Relaxed structures from a DFT study of an O vacancy holding one H in amorphous Ga-Zn oxide (Ga:Zn = 2:1)

They can include metastable forms and reference structures, such as a clean host or a free molecule. Learned potentials proposed many of the starting structures, and made any amorphous part.

A periodic cell (Ga48HO95Zn24, charge +1), relaxed in HSE06:
168
Lattice="12.7739 0 0 0 12.7739 0 0 0 12.7739" pbc="T T T"
Ga 8.892 1.691 0.119
Ga 0.908 4.525 0.114
O 2.637 11.598 0.309
O 7.132 4.834 0.508
Ga 3.71 5.529 0.534
Ga 9.185 11.522 0.602
Ga 4.333 12.255 0.622
Ga 4.458 8.503 0.79
O 10.93 7.905 0.901
Zn 3.509 2.887 1.051
O 0.173 10.012 1.059
Ga 2.048 10.011 1.054
Ga 11.563 6.215 1.25
O 9.865 0.336 1.271
O 12.719 0.974 1.275
Zn 1.65 0.154 1.357
O 3.452 1.029 1.444
O 2.266 4.457 1.446
Ga 7.041 9.252 1.384
O 7.815 2.341 1.576
Zn 8.296 5.961 1.612
O 7.858 10.851 1.681
O 12.616 3.935 1.807
O 8.269 7.906 1.78
Ga 6.513 3.77 1.852
O 10.114 5.211 1.927
O 5.115 11.619 2.118
O 3.129 8.974 2.189
O 4.256 5.953 2.332
O 5.644 8.485 2.318
Ga 9.883 8.499 2.336
Ga 11.291 0.753 2.375
O 10.466 10.211 2.38
O 4.988 3.068 2.569
O 0.025 6.495 2.576
O 1.379 11.477 2.737
Ga 12.344 10.662 2.766
Ga 11.095 3.916 2.851
Ga 1.101 4.661 3.041
O 10.388 2.224 3.103
O 7.053 5.17 3.068
Zn 4.359 1.264 3.218
Ga 8.57 1.738 3.161
Zn 3.182 7.298 3.321
Ga 6.568 11.916 3.255
Zn 4.633 9.875 3.45
Zn 6.083 6.971 3.547
Zn 3.961 4.495 3.621
O 11.524 12.185 3.559
O 8.215 12.765 3.601
O 2.28 3.372 3.82
Zn 9.634 11.405 3.761
O 10.37 7.532 3.873
Ga 12.235 7.444 4.022
O 12.719 9.283 4.025
O 1.987 5.986 4.137
O 6.312 10.443 4.253
Ga 2.132 11.907 4.326
O 5.592 0.393 4.404
O 12.052 4.319 4.371
O 2.859 0.801 4.641
O 7.782 2.543 4.589
Zn 7.735 4.398 4.644
O 4.548 7.503 4.763
O 7.515 7.613 4.799
O 3.454 10.712 4.788
Ga 9.159 7.066 5.239
Ga 1.979 2.422 5.314
Zn 7.454 9.478 5.323
O 9.238 10.348 5.304
Zn 7.115 0.962 5.532
O 4.741 4.703 5.476
O 9.092 5.243 5.628
O 0.785 11.656 5.573
Ga 0.277 9.838 5.744
O 0.258 1.837 5.761
Ga 1.354 5.93 5.846
O 12.663 7.065 5.762
Ga 12.078 3.522 6.035
Zn 4.282 0.346 6.08
Ga 4.442 6.434 6.217
O 1.065 4.216 6.422
Ga 12.651 0.201 6.488
Ga 3.318 10.229 6.538
Ga 4.885 3.253 6.614
O 1.762 9.229 6.575
O 3.187 2.541 6.74
O 10.386 2.812 6.714
Ga 10.178 10.966 6.716
O 10.855 12.703 6.659
O 8.235 0.071 6.822
O 5.67 1.525 6.882
O 9.701 7.777 6.852
O 2.701 6.509 6.994
O 11.728 9.976 6.955
Ga 9.626 4.47 7.224
O 3.353 11.9 7.341
Ga 9.592 1.198 7.397
Zn 11.521 7.194 7.42
O 6.952 9.522 7.377
O 11.431 5.006 7.47
O 5.698 6.692 7.633
O 3.994 8.924 7.623
O 6.11 3.809 7.8
Zn 2.176 3.612 8.04
Ga 2.214 8.056 8.016
Ga 8.616 8.756 7.955
Zn 7.51 11.539 8.109
Ga 5.662 8.483 8.235
O 9.24 10.48 8.269
O 0.411 12.719 8.259
O 8.332 2.39 8.411
O 8.531 5.296 8.473
Ga 6.647 5.351 8.542
O 0.314 8.013 8.513
Ga 6.522 1.902 8.586
Zn 12.598 9.967 8.737
Ga 2.138 12.089 8.756
O 0.578 2.9 8.857
Ga 12.168 4.244 9.043
O 10.267 0.939 9.216
O 6.658 0.026 9.318
O 1.701 10.389 9.305
O 3.189 4.471 9.449
O 10.758 7.165 9.43
O 8.016 7.853 9.408
Ga 11.816 12.771 9.606
Ga 9.153 6.466 9.843
O 2.596 7.508 9.808
O 11.438 11.019 9.827
O 2.669 0.609 9.909
Ga 9.409 2.454 9.922
O 0.374 5.607 9.85
O 5.384 2.281 9.961
O 10.675 3.781 9.975
O 5.522 8.686 10.03
Ga 12.412 7.279 10.137
Zn 1.284 1.889 10.349
O 6.316 5.127 10.336
Ga 2.184 5.718 10.267
Zn 4.452 0.738 10.425
Zn 9.665 10.641 10.384
Zn 4.684 3.932 10.623
O 7.717 10.575 10.651
Zn 1.769 9.368 10.898
Zn 4.105 7.861 10.973
O 12.586 0.712 11.064
Ga 6.989 8.906 11.142
Ga 6.948 12.213 11.073
O 12.705 8.627 11.328
O 8.253 2.759 11.358
O 9.065 5.575 11.429
Ga 7.537 4.524 11.556
Zn 10.608 4.412 11.869
O 5.297 12.541 11.863
O 0.872 2.921 12.007
H 7.958 8.006 11.963
O 8.341 0.029 12.131
O 2.164 5.709 12.073
O 10.202 10.398 12.31
O 12.109 5.509 12.435
O 2.888 9.051 12.385
Ga 12.239 1.812 12.482
O 10.567 2.564 12.608
O 4.435 3.966 12.553
O 4.608 6.967 12.571
Ga 11.652 9.315 12.695
O 5.898 9.461 12.698

A periodic cell (Ga48HO95Zn24, charge +1), relaxed in r2SCAN:
168
Lattice="12.7739 0 0 0 12.7739 0 0 0 12.7739" pbc="T T T"
O 1.702 11.634 0.024
Ga 8.924 1.597 0.09
Ga 0.849 4.631 0.068
O 7.057 4.887 0.341
Ga 5.413 11.199 0.547
Ga 3.534 5.715 0.574
Ga 9.102 11.341 0.632
Ga 4.253 8.866 0.695
O 7.359 10.659 0.819
Ga 1.78 9.991 0.946
Zn 3.389 3.02 1.006
O 10.722 7.849 1.024
Ga 7.1 8.869 1.172
O 12.702 9.841 1.237
O 9.682 0.221 1.317
Zn 1.582 0.287 1.331
O 12.561 0.953 1.279
Ga 11.483 6.186 1.296
O 3.107 1.274 1.482
O 7.821 2.388 1.463
O 2.153 4.676 1.451
Ga 6.466 3.745 1.742
Zn 8.341 5.796 1.696
O 12.56 3.991 1.77
O 10.088 5.083 1.9
O 5.372 12.323 2.014
O 8.162 7.681 2.058
O 5.583 8.482 2.136
O 2.936 9 2.175
O 9.762 10.248 2.239
Ga 11.147 0.652 2.344
O 4.963 3.033 2.439
O 4.242 5.954 2.394
Ga 9.74 8.451 2.506
O 12.675 6.534 2.634
O 1.384 11.495 2.662
Ga 11.069 3.801 2.849
Zn 4.407 1.127 2.897
Ga 12.453 10.683 2.866
O 6.991 5.115 2.954
Ga 8.452 1.747 3.118
O 10.309 2.137 3.107
Ga 1.017 4.731 3.063
Zn 2.999 7.288 3.182
Zn 5.993 6.889 3.364
Ga 6.374 12.027 3.508
O 11.391 12.035 3.506
Zn 4.034 4.408 3.613
O 8.1 12.749 3.565
Zn 4.606 9.501 3.652
O 2.264 3.503 3.84
Zn 9.482 11.402 3.809
O 10.253 7.505 4.035
O 1.855 6.096 4.149
Ga 12.133 7.429 4.128
O 12.638 9.277 4.083
O 6.263 10.372 4.172
O 12.035 4.292 4.348
Ga 2.155 11.929 4.256
O 7.643 2.584 4.497
O 5.449 0.492 4.561
O 4.46 7.646 4.592
O 2.77 0.813 4.67
O 3.427 10.69 4.726
Zn 7.148 4.414 4.773
O 7.326 7.546 4.847
Ga 1.96 2.445 5.261
O 5.175 4.554 5.274
Ga 8.95 6.911 5.34
Zn 7.425 9.424 5.287
O 9.162 10.324 5.339
O 0.781 11.621 5.509
Zn 7.062 1.113 5.586
O 8.746 5.103 5.692
O 0.256 1.855 5.78
Ga 0.274 9.831 5.812
Ga 1.288 5.947 5.865
O 12.604 7.115 5.885
Ga 12 3.522 6.046
Zn 4.205 0.531 6.127
Ga 4.344 7.136 6.317
O 10.284 2.67 6.413
Ga 12.766 0.195 6.5
O 1.012 4.259 6.466
Ga 3.299 10.348 6.508
Ga 4.924 3.334 6.6
O 10.976 12.578 6.641
O 8.278 0.095 6.675
O 3.21 2.623 6.678
O 1.767 9.331 6.717
Ga 10.254 10.864 6.691
O 2.654 6.616 6.943
O 9.522 7.708 6.919
O 11.637 9.706 6.888
O 5.705 1.633 6.985
Ga 9.688 1.122 7.214
Ga 9.393 4.221 7.209
O 4.197 8.9 7.188
O 11.25 4.731 7.448
O 6.972 9.644 7.407
O 3.426 11.965 7.374
Zn 11.458 7.754 7.463
O 5.684 6.866 7.684
Zn 2.173 3.637 8.024
Ga 1.986 8.039 8.05
Ga 8.578 8.822 7.982
Zn 7.607 11.61 7.998
O 5.867 3.897 8.062
O 8.397 2.608 8.28
Ga 5.634 8.673 8.275
O 9.318 10.497 8.274
O 0.571 12.73 8.264
O 8.4 5.335 8.489
Ga 6.538 5.476 8.579
Ga 6.528 2.026 8.669
O 0.265 8.153 8.729
O 0.599 2.873 8.848
Ga 2.277 12.131 8.857
Ga 12.182 4.234 8.994
O 10.307 0.93 9.055
O 6.925 0.198 9.2
O 10.723 7.164 9.388
Ga 11.903 0.055 9.523
O 3.158 4.463 9.478
O 7.963 7.926 9.51
O 2.135 10.428 9.548
O 2.838 7.518 9.592
Ga 9.496 2.426 9.803
O 0.418 5.618 9.771
Ga 9.148 6.429 9.788
O 11.58 11.079 9.807
Zn 0.282 9.895 9.851
O 10.752 3.735 10.041
O 5.323 9.096 10.007
O 2.748 0.665 10.061
O 5.5 2.267 10.213
Ga 2.275 5.866 10.227
Ga 12.331 7.179 10.253
Zn 9.807 10.702 10.338
Zn 1.331 1.974 10.388
O 6.309 5.274 10.47
O 7.818 10.629 10.461
Zn 4.591 3.898 10.645
Zn 3.333 9.15 10.577
Zn 4.486 0.757 10.764
Ga 7.017 9.037 10.769
Ga 7.139 12.316 10.902
O 12.562 0.83 11.005
O 8.293 2.646 11.228
Ga 7.652 4.35 11.438
O 9.07 5.543 11.39
O 12.483 8.617 11.361
O 5.514 12.276 11.755
Zn 10.619 4.388 11.898
O 8.541 0.002 11.962
O 0.848 2.985 12.04
O 2.068 5.842 12.024
H 2.212 11.66 11.983
Zn 6.074 6.422 12.145
O 10.131 10.319 12.244
O 7.138 8.06 12.267
O 12.037 5.628 12.396
O 2.728 9.189 12.361
Ga 12.221 1.844 12.49
O 4.348 4.181 12.559
O 4.442 7.173 12.64
O 10.535 2.572 12.68
Ga 11.477 9.2 12.768

A periodic cell (Ga48HO95Zn24, charge +1), relaxed in HSE06:
168
Lattice="12.7739 0 0 0 12.7739 0 0 0 12.7739" pbc="T T T"
Ga 11.484 9.203 0.006
Ga 8.926 1.589 0.08
Ga 0.844 4.619 0.091
O 1.755 11.612 0.054
O 7.061 4.872 0.328
Ga 5.419 11.186 0.533
Ga 3.533 5.696 0.576
Ga 9.094 11.331 0.636
Ga 4.26 8.844 0.693
O 7.354 10.64 0.788
Ga 1.792 9.955 0.93
Zn 3.389 3.014 1.002
O 10.741 7.853 1.036
Ga 7.095 8.857 1.156
O 12.72 9.846 1.241
O 9.675 0.213 1.31
Zn 1.586 0.274 1.344
O 12.559 0.933 1.264
Ga 11.482 6.183 1.314
O 3.1 1.277 1.501
O 7.83 2.377 1.456
O 2.156 4.661 1.461
Ga 6.486 3.737 1.731
Zn 8.349 5.782 1.69
O 12.573 3.977 1.799
O 10.097 5.078 1.923
O 8.169 7.67 2.022
O 5.399 12.312 1.996
O 5.589 8.474 2.134
O 2.94 8.991 2.168
O 9.711 10.235 2.233
Ga 11.148 0.636 2.326
O 4.982 3.027 2.412
O 4.237 5.94 2.395
Ga 9.731 8.445 2.497
O 12.666 6.531 2.646
O 1.397 11.514 2.693
Zn 4.455 1.121 2.851
Ga 11.079 3.793 2.864
O 6.997 5.105 2.939
Ga 12.495 10.683 2.877
Ga 8.469 1.727 3.1
O 10.322 2.124 3.089
Ga 1.027 4.717 3.076
Zn 3.005 7.27 3.185
Zn 5.994 6.887 3.362
Ga 6.379 12.02 3.502
O 11.389 12.012 3.473
Zn 4.053 4.384 3.608
O 8.101 12.739 3.553
Zn 4.597 9.5 3.654
Zn 9.486 11.39 3.802
O 2.269 3.507 3.87
O 10.252 7.523 4.033
O 1.837 6.096 4.149
Ga 12.13 7.439 4.127
O 12.656 9.279 4.091
O 6.247 10.375 4.173
Ga 2.156 11.94 4.285
O 12.032 4.284 4.363
O 5.452 0.485 4.545
O 7.674 2.569 4.479
O 4.454 7.642 4.597
O 2.76 0.811 4.729
O 3.417 10.691 4.746
Zn 7.171 4.394 4.753
O 7.338 7.556 4.826
Ga 1.966 2.448 5.285
O 5.206 4.505 5.251
Ga 8.949 6.917 5.333
Zn 7.421 9.432 5.281
O 9.152 10.345 5.348
O 0.77 11.627 5.52
Zn 7.062 1.118 5.571
O 8.75 5.114 5.691
O 0.262 1.868 5.807
Ga 0.277 9.838 5.819
Ga 1.277 5.951 5.86
O 12.6 7.121 5.88
Zn 4.216 0.526 6.129
Ga 12.002 3.529 6.058
Ga 4.324 7.172 6.326
O 10.285 2.682 6.43
Ga 12.763 0.204 6.508
O 1 4.278 6.484
Ga 3.295 10.357 6.526
Ga 4.928 3.331 6.598
O 10.975 12.585 6.645
O 8.279 0.117 6.681
O 3.21 2.657 6.695
O 1.762 9.352 6.746
Ga 10.249 10.875 6.692
O 2.636 6.641 6.933
O 9.507 7.721 6.909
O 11.626 9.714 6.867
O 5.707 1.635 6.979
Ga 9.691 1.132 7.216
Ga 9.398 4.236 7.205
O 4.208 8.917 7.185
Zn 11.441 7.769 7.444
O 6.973 9.643 7.406
O 3.429 11.966 7.392
O 11.248 4.732 7.458
O 5.67 6.868 7.679
Zn 2.174 3.662 8.036
Ga 8.576 8.831 7.982
Zn 7.612 11.62 7.991
O 5.862 3.899 8.056
Ga 1.954 8.033 8.051
O 8.389 2.614 8.288
Ga 5.642 8.673 8.268
O 9.316 10.501 8.271
O 0.568 12.741 8.268
O 8.392 5.344 8.476
Ga 6.531 5.475 8.567
Ga 6.531 2.021 8.664
O 0.24 8.175 8.72
O 0.607 2.903 8.871
Ga 2.274 12.146 8.865
Ga 12.18 4.248 9.003
O 10.313 0.947 9.05
O 6.917 0.193 9.203
O 10.698 7.184 9.384
Ga 11.9 0.065 9.521
O 3.15 4.5 9.489
O 7.953 7.929 9.499
O 2.8 7.529 9.593
O 2.123 10.46 9.577
Ga 9.495 2.435 9.797
O 0.399 5.645 9.783
Ga 9.134 6.433 9.779
O 11.573 11.095 9.805
Zn 0.276 9.913 9.864
O 10.75 3.738 10.036
O 5.325 9.098 9.994
O 2.752 0.673 10.064
O 5.498 2.269 10.197
Ga 12.309 7.209 10.227
Ga 2.254 5.881 10.251
Zn 1.327 1.976 10.397
Zn 9.809 10.704 10.355
O 6.317 5.269 10.458
O 7.822 10.621 10.464
Zn 4.589 3.903 10.629
Zn 3.331 9.162 10.563
Zn 4.497 0.756 10.755
Ga 7.012 9.037 10.762
Ga 7.14 12.305 10.899
O 12.563 0.828 11.003
O 8.299 2.649 11.224
Ga 7.653 4.347 11.426
O 9.066 5.537 11.37
O 12.468 8.62 11.361
O 5.514 12.261 11.742
Zn 10.62 4.382 11.892
O 2.057 5.833 12.044
H 2.225 11.637 11.995
O 8.535 12.773 11.959
O 0.843 2.979 12.056
Zn 6.071 6.411 12.133
O 7.121 8.055 12.25
O 10.145 10.324 12.258
O 12.032 5.599 12.432
O 2.737 9.16 12.353
Ga 12.22 1.835 12.487
O 4.337 4.173 12.545
O 10.536 2.555 12.663
O 4.444 7.15 12.654
